Relaxed structures: Pm-3m CoAl(110) on F-43m ZnS(100)

8 cells of CoAl(110) on 6 of ZnS(100), with [1-10] along [01-1]; the film is strained by +1.1% and −4.7% in the plane and +0.5% along its normal. The learned potential PET-MAD placed the film on the substrate, for up to three pairs of terminations. DFT then relaxed up to 6 Å on each side of the interface, with the rest of the substrate held and the rest of the film rigid, and the same atoms of each slab alone.

The interface (48 Al, 48 Co, 42 S and 42 Zn atoms), relaxed in r2SCAN+rVV10:
180
Lattice="0 7.595 0 -11.3925 -3.7975 0 0 0 43.2" pbc="T T F"
S -7.599 1.899 6.583
S -0.004 1.899 6.583
S -3.802 5.696 6.583
Zn -3.8 -0.449 8.191
Zn -7.599 0.452 8.192
Zn -0.004 0.452 8.192
Zn -7.597 3.349 8.191
Zn -0.002 3.349 8.191
Zn -3.801 4.25 8.192
S -9.5 0.003 9.456
S -5.699 0.003 9.454
S -1.905 0.003 9.456
S -9.496 3.801 9.454
S -5.702 3.801 9.456
S -1.901 3.8 9.454
Zn -9.471 -1.896 10.808
Zn -5.725 -1.896 10.81
Zn -9.522 1.902 10.81
Zn -5.673 1.902 10.808
Zn -1.927 1.902 10.81
Zn -1.876 5.699 10.808
S -7.598 1.899 12.136
S -0.003 1.899 12.136
S -3.8 5.696 12.136
S -7.598 -1.898 12.165
S -3.8 1.899 12.165
S -0.003 5.697 12.165
Zn -7.595 0 13.491
Zn -3.797 0 13.491
Zn 0 0 13.491
Zn -7.595 3.798 13.491
Zn -3.797 3.797 13.491
Zn 0 3.798 13.491
S -9.494 0 14.834
S -5.696 0 14.834
S -1.899 0 14.834
S -9.494 3.798 14.834
S -5.696 3.797 14.834
S -1.899 3.798 14.834
Zn -9.494 -1.899 16.176
Zn -5.696 -1.899 16.176
Zn -9.494 1.899 16.176
Zn -5.696 1.899 16.176
Zn -1.899 1.899 16.176
Zn -1.899 5.696 16.176
S -7.595 -1.899 17.519
S -7.595 1.899 17.519
S -3.797 1.899 17.519
S 0 1.899 17.519
S -3.797 5.696 17.519
S 0 5.696 17.519
Zn -7.595 0 18.861
Zn -3.797 0 18.861
Zn 0 0 18.861
Zn -7.595 3.798 18.861
Zn -3.797 3.797 18.861
Zn 0 3.798 18.861
S -5.696 0.016 20.091
S -9.508 -0.013 20.225
S -1.885 -0.014 20.224
S -9.504 3.791 20.202
S -5.697 3.781 20.242
S -1.888 3.79 20.203
Zn -5.698 -1.797 21.452
Zn -5.696 1.789 21.513
Zn -9.5 -1.939 21.575
Zn -9.534 1.919 21.555
Zn -1.856 1.917 21.553
Zn -1.893 5.656 21.575
S -7.547 -1.812 22.817
S -3.779 1.747 22.842
S -7.609 1.752 22.844
S -3.848 5.78 22.816
S -11.389 -1.924 22.984
S -0.004 5.671 22.984
Zn -6.972 3.721 23.916
Zn -4.413 3.712 23.911
Zn -11.12 -0.039 24.418
Zn -8.28 -0.032 24.418
Zn -3.113 -0.037 24.419
Zn -0.275 -0.039 24.419
S -5.697 -0.035 24.911
S -8.949 4.12 24.945
S -2.447 4.141 24.946
Al -5.699 1.958 26.404
Al -8.578 -1.845 26.538
Al -8.57 1.874 26.521
Al -2.827 1.872 26.522
Co -7.197 3.792 26.515
Co -4.199 3.791 26.514
Al -5.698 5.652 26.456
Al -2.82 5.754 26.543
Al -11.377 -1.911 26.561
Co -9.953 0.013 26.555
Co -7.087 0.013 26.635
Co -4.31 0.015 26.636
Co -1.442 0.015 26.557
Al -0.019 5.683 26.56
Co -10.025 3.74 26.71
Co -1.374 3.739 26.707
Al -5.698 3.799 28.517
Co -9.964 -1.903 28.608
Co -7.122 -1.901 28.567
Al -11.36 -0.002 28.61
Al -8.556 0.006 28.582
Al -5.699 0.004 28.601
Al -2.841 0.007 28.583
Al -0.037 -0.001 28.611
Co -9.974 1.901 28.619
Co -7.117 1.906 28.569
Co -4.28 1.906 28.569
Co -1.423 1.902 28.62
Al -8.539 3.797 28.598
Al -2.858 3.796 28.597
Co -4.275 5.695 28.567
Co -1.432 5.692 28.607
Al -8.541 -1.899 30.591
Co -9.963 0.001 30.606
Co -7.121 0.001 30.592
Co -4.276 0.002 30.592
Co -1.434 0.001 30.606
Al -8.541 1.901 30.59
Al -5.699 1.905 30.579
Al -2.855 1.901 30.591
Al -0.001 1.899 30.602
Co -9.968 3.798 30.603
Co -7.114 3.799 30.584
Co -4.282 3.799 30.584
Co -1.428 3.799 30.602
Al -5.698 5.693 30.578
Al -2.855 5.696 30.59
Al -0.003 5.697 30.601
Co -9.97 -1.897 32.596
Co -7.122 -1.897 32.596
Al -8.547 0.001 32.607
Al -5.699 0.001 32.607
Al -2.851 0.001 32.607
Al -0.003 0.001 32.607
Co -9.97 1.9 32.596
Co -7.122 1.9 32.596
Co -4.274 1.9 32.596
Co -1.426 1.9 32.596
Al -8.547 3.799 32.607
Al -5.699 3.799 32.607
Al -2.851 3.799 32.607
Al -0.003 3.799 32.607
Co -4.274 5.698 32.596
Co -1.426 5.698 32.596
Al -8.546 -1.897 34.606
Al -5.698 -1.897 34.606
Co -9.97 0.001 34.56
Co -7.122 0.001 34.56
Co -4.274 0.001 34.56
Co -1.426 0.001 34.56
Al -8.546 1.9 34.606
Al -5.698 1.9 34.606
Al -2.85 1.9 34.606
Al -0.002 1.9 34.606
Co -9.97 3.799 34.56
Co -7.122 3.799 34.56
Co -4.274 3.799 34.56
Co -1.426 3.799 34.56
Al -2.85 5.697 34.606
Al -0.002 5.697 34.606
Co -9.969 -1.895 36.505
Co -7.121 -1.895 36.505
Co -9.969 1.902 36.505
Co -7.121 1.902 36.505
Co -4.273 1.902 36.505
Co -1.425 1.902 36.505
Co -4.273 5.7 36.505
Co -1.425 5.7 36.505
Al -8.545 0.005 36.684
Al -5.697 0.005 36.684
Al -2.849 0.005 36.684
Al -0.001 0.005 36.684
Al -8.545 3.803 36.684
Al -5.697 3.803 36.684
Al -2.849 3.803 36.684
Al -0.001 3.803 36.684

The strained slab of Pm-3m CoAl(110) alone (48 Al and 48 Co atoms), relaxed in r2SCAN+rVV10:
96
Lattice="0 7.595 0 -11.3925 -3.7975 0 0 0 24" pbc="T T F"
Al -8.547 -1.909 6.841
Al -8.547 1.889 6.841
Al -5.699 1.889 6.841
Al -2.851 1.889 6.841
Al -0.003 1.889 6.841
Al -5.699 5.686 6.841
Al -2.851 5.686 6.841
Al -0.003 5.686 6.841
Co -9.971 -0.01 7.061
Co -7.123 -0.01 7.061
Co -4.275 -0.01 7.061
Co -1.427 -0.01 7.061
Co -9.971 3.787 7.061
Co -7.123 3.787 7.061
Co -4.275 3.787 7.061
Co -1.427 3.787 7.061
Co -9.971 -1.909 9
Co -7.123 -1.909 9
Al -8.547 -0.01 8.968
Al -5.699 -0.01 8.968
Al -2.851 -0.01 8.968
Co -9.971 1.889 9
Co -7.123 1.889 9
Co -4.275 1.889 9
Co -1.427 1.889 9
Al -8.547 3.787 8.968
Al -5.699 3.787 8.968
Al -2.851 3.787 8.968
Al -0.003 3.787 8.968
Co -4.275 5.686 9
Co -1.427 5.686 9
Al -0.003 7.585 8.968
Al -8.547 -1.909 10.978
Co -9.971 -0.01 10.993
Co -7.123 -0.01 10.993
Co -4.275 -0.01 10.993
Co -1.427 -0.01 10.993
Al -8.547 1.889 10.978
Al -5.699 1.889 10.978
Al -2.851 1.889 10.978
Al -0.003 1.889 10.978
Co -9.971 3.787 10.993
Co -7.123 3.787 10.993
Co -4.275 3.787 10.993
Co -1.427 3.787 10.993
Al -5.699 5.686 10.978
Al -2.851 5.686 10.978
Al -0.003 5.686 10.978
Co -9.971 -1.909 12.989
Co -7.123 -1.909 12.989
Al -8.548 -0.01 13.001
Al -5.7 -0.01 13.001
Al -2.852 -0.01 13.001
Co -9.971 1.889 12.989
Co -7.123 1.889 12.989
Co -4.275 1.889 12.989
Co -1.427 1.889 12.989
Al -8.548 3.787 13.001
Al -5.7 3.787 13.001
Al -2.852 3.787 13.001
Al -0.003 3.787 13.001
Co -4.275 5.686 12.989
Co -1.427 5.686 12.989
Al -0.003 7.585 13.001
Al -8.547 -1.909 15
Co -9.971 -0.01 14.954
Co -7.123 -0.01 14.954
Co -4.275 -0.01 14.954
Co -1.427 -0.01 14.954
Al -8.547 1.888 15
Al -5.699 1.888 15
Al -2.851 1.888 15
Al -0.003 1.888 15
Co -9.971 3.787 14.954
Co -7.123 3.787 14.954
Co -4.275 3.787 14.954
Co -1.427 3.787 14.954
Al -5.699 5.686 15
Al -2.851 5.686 15
Al -0.003 5.686 15
Co -9.97 -1.907 16.899
Co -7.122 -1.907 16.899
Co -9.97 1.891 16.899
Co -7.122 1.891 16.899
Co -4.274 1.891 16.899
Co -1.426 1.891 16.899
Co -4.274 5.688 16.899
Co -1.426 5.688 16.899
Al -8.546 -0.007 17.077
Al -5.698 -0.007 17.077
Al -2.85 -0.007 17.077
Al -8.546 3.791 17.077
Al -5.698 3.791 17.077
Al -2.85 3.791 17.077
Al -0.002 3.791 17.077
Al -0.002 7.588 17.077

The interface (48 Al, 48 Co, 42 S and 42 Zn atoms), relaxed in r2SCAN+rVV10:
180
Lattice="0 7.595 0 -11.3925 -3.7975 0 0 0 43.2" pbc="T T F"
Zn -9.499 -1.897 7.16
Zn -5.702 1.901 7.16
Zn -1.904 5.698 7.16
S -7.39 -1.896 7.356
S -11.188 1.901 7.356
S -7.809 1.901 7.36
S -3.593 1.901 7.356
S -0.214 1.901 7.36
S -4.012 5.699 7.36
Zn -7.597 0.001 8.747
Zn -3.8 0.003 8.747
Zn -0.002 0.001 8.747
Zn -7.597 3.801 8.747
Zn -3.799 3.799 8.747
Zn -0.002 3.801 8.747
S -9.496 -0.014 10.097
S -5.698 0.018 10.099
S -1.901 -0.014 10.097
S -9.496 3.815 10.099
S -5.699 3.783 10.097
S -1.901 3.815 10.099
Zn -5.696 -1.899 11.437
Zn -9.493 1.899 11.437
Zn -1.898 1.899 11.437
Zn -9.493 -1.897 11.459
Zn -5.696 1.901 11.459
Zn -1.898 5.698 11.459
S -7.595 -1.899 12.781
S -7.595 1.899 12.781
S -3.797 1.899 12.781
S 0 1.899 12.781
S -3.797 5.696 12.781
S 0 5.696 12.781
Zn -7.595 0 14.123
Zn -3.797 0 14.123
Zn 0 0 14.123
Zn -7.595 3.798 14.123
Zn -3.797 3.797 14.123
Zn 0 3.798 14.123
S -9.494 0 15.466
S -5.696 0 15.466
S -1.899 0 15.466
S -9.494 3.798 15.466
S -5.696 3.797 15.466
S -1.899 3.798 15.466
Zn -9.494 -1.899 16.808
Zn -5.696 -1.899 16.808
Zn -9.494 1.899 16.808
Zn -5.696 1.899 16.808
Zn -1.899 1.899 16.808
Zn -1.899 5.696 16.808
S -7.595 -1.899 18.151
S -7.595 1.899 18.151
S -3.797 1.899 18.151
S 0 1.899 18.151
S -3.797 5.696 18.151
S 0 5.696 18.151
Zn -11.391 0 19.428
Zn -11.391 -3.798 19.472
Zn -7.526 0 19.511
Zn -3.857 -0.001 19.501
Zn -7.533 3.797 19.501
Zn -3.864 3.797 19.511
S -9.504 -0.003 20.737
S -1.886 3.792 20.737
S -1.92 -0.005 20.772
S -9.469 3.795 20.772
S -5.684 -0.005 20.961
S -5.706 3.793 20.961
Zn -9.525 -1.873 22.075
Zn -9.526 1.867 22.074
Zn -1.863 1.922 22.075
Zn -1.862 5.662 22.074
Zn -5.694 1.893 22.389
Zn -5.694 5.69 22.39
S -11.389 -2.15 23.431
S -11.391 2.131 23.433
S -7.748 -1.677 23.558
S -7.747 1.665 23.556
S -3.641 2.115 23.559
S -3.639 5.457 23.556
Zn -11.39 -0.011 24.075
Zn -3.14 -0.012 24.104
Zn -8.247 3.789 24.104
Co -11.389 -1.83 25.79
Co -11.391 1.797 25.791
Co -8.428 -1.988 25.857
Co -2.961 1.813 25.856
Co -8.426 1.95 25.855
Co -2.96 5.75 25.855
Al -7.077 -0.018 26.01
Al -1.384 -0.016 26.017
Al -10.003 3.779 26.017
Al -4.31 3.781 26.009
Al -9.82 -0.017 26.063
Al -1.567 3.78 26.063
Al -4.407 -0.018 26.227
Co -5.694 1.881 26.158
Al -6.98 3.78 26.227
Co -5.694 5.678 26.158
Al -9.963 -1.915 27.933
Al -9.963 1.88 27.934
Al -1.424 1.883 27.934
Al -1.424 5.678 27.933
Al -7.125 -1.916 28.046
Co -11.39 -0.017 27.965
Co -8.521 -0.017 28.025
Co -2.83 -0.019 28.028
Al -7.126 1.881 28.045
Al -4.261 1.881 28.045
Co -11.39 3.78 27.981
Co -8.557 3.781 28.028
Co -2.866 3.779 28.025
Al -4.262 5.678 28.046
Co -5.726 -0.018 28.134
Co -5.661 3.78 28.134
Co -11.39 -1.914 29.981
Co -8.559 -1.918 30.009
Al -9.973 -0.018 30.011
Al -1.411 -0.018 30.019
Co -11.39 1.879 29.981
Co -8.559 1.883 30.009
Co -5.694 1.881 30.045
Co -2.828 1.879 30.009
Al -9.976 3.78 30.019
Al -1.414 3.78 30.011
Co -5.694 5.678 30.045
Co -2.828 5.679 30.009
Al -7.133 -0.018 30.066
Al -4.259 -0.018 30.052
Al -7.128 3.779 30.052
Al -4.254 3.78 30.066
Al -9.966 -1.917 32.038
Al -7.118 -1.917 32.038
Co -11.39 -0.018 32.026
Co -8.541 -0.018 32.026
Co -5.693 -0.018 32.026
Co -2.845 -0.018 32.026
Al -9.966 1.881 32.038
Al -7.118 1.881 32.038
Al -4.27 1.881 32.038
Al -1.422 1.881 32.038
Co -11.39 3.78 32.026
Co -8.541 3.78 32.026
Co -5.693 3.78 32.026
Co -2.845 3.78 32.026
Al -4.27 5.678 32.038
Al -1.422 5.678 32.038
Co -11.39 -1.917 33.991
Co -8.541 -1.917 33.991
Al -9.966 -0.018 34.037
Al -7.118 -0.018 34.037
Al -4.27 -0.018 34.037
Al -1.421 -0.018 34.037
Co -11.39 1.881 33.991
Co -8.541 1.881 33.991
Co -5.693 1.881 33.991
Co -2.845 1.881 33.991
Al -9.966 3.78 34.037
Al -7.118 3.78 34.037
Al -4.27 3.78 34.037
Al -1.421 3.78 34.037
Co -5.693 5.678 33.991
Co -2.845 5.678 33.991
Co -11.389 -0.016 35.936
Co -8.541 -0.016 35.936
Co -5.693 -0.016 35.936
Co -2.845 -0.016 35.936
Co -11.389 3.782 35.936
Co -8.541 3.782 35.936
Co -5.693 3.782 35.936
Co -2.845 3.782 35.936
Al -9.965 -1.913 36.114
Al -7.117 -1.913 36.114
Al -9.965 1.884 36.114
Al -7.117 1.884 36.114
Al -4.269 1.884 36.114
Al -1.421 1.884 36.114
Al -4.269 5.682 36.114
Al -1.421 5.682 36.114
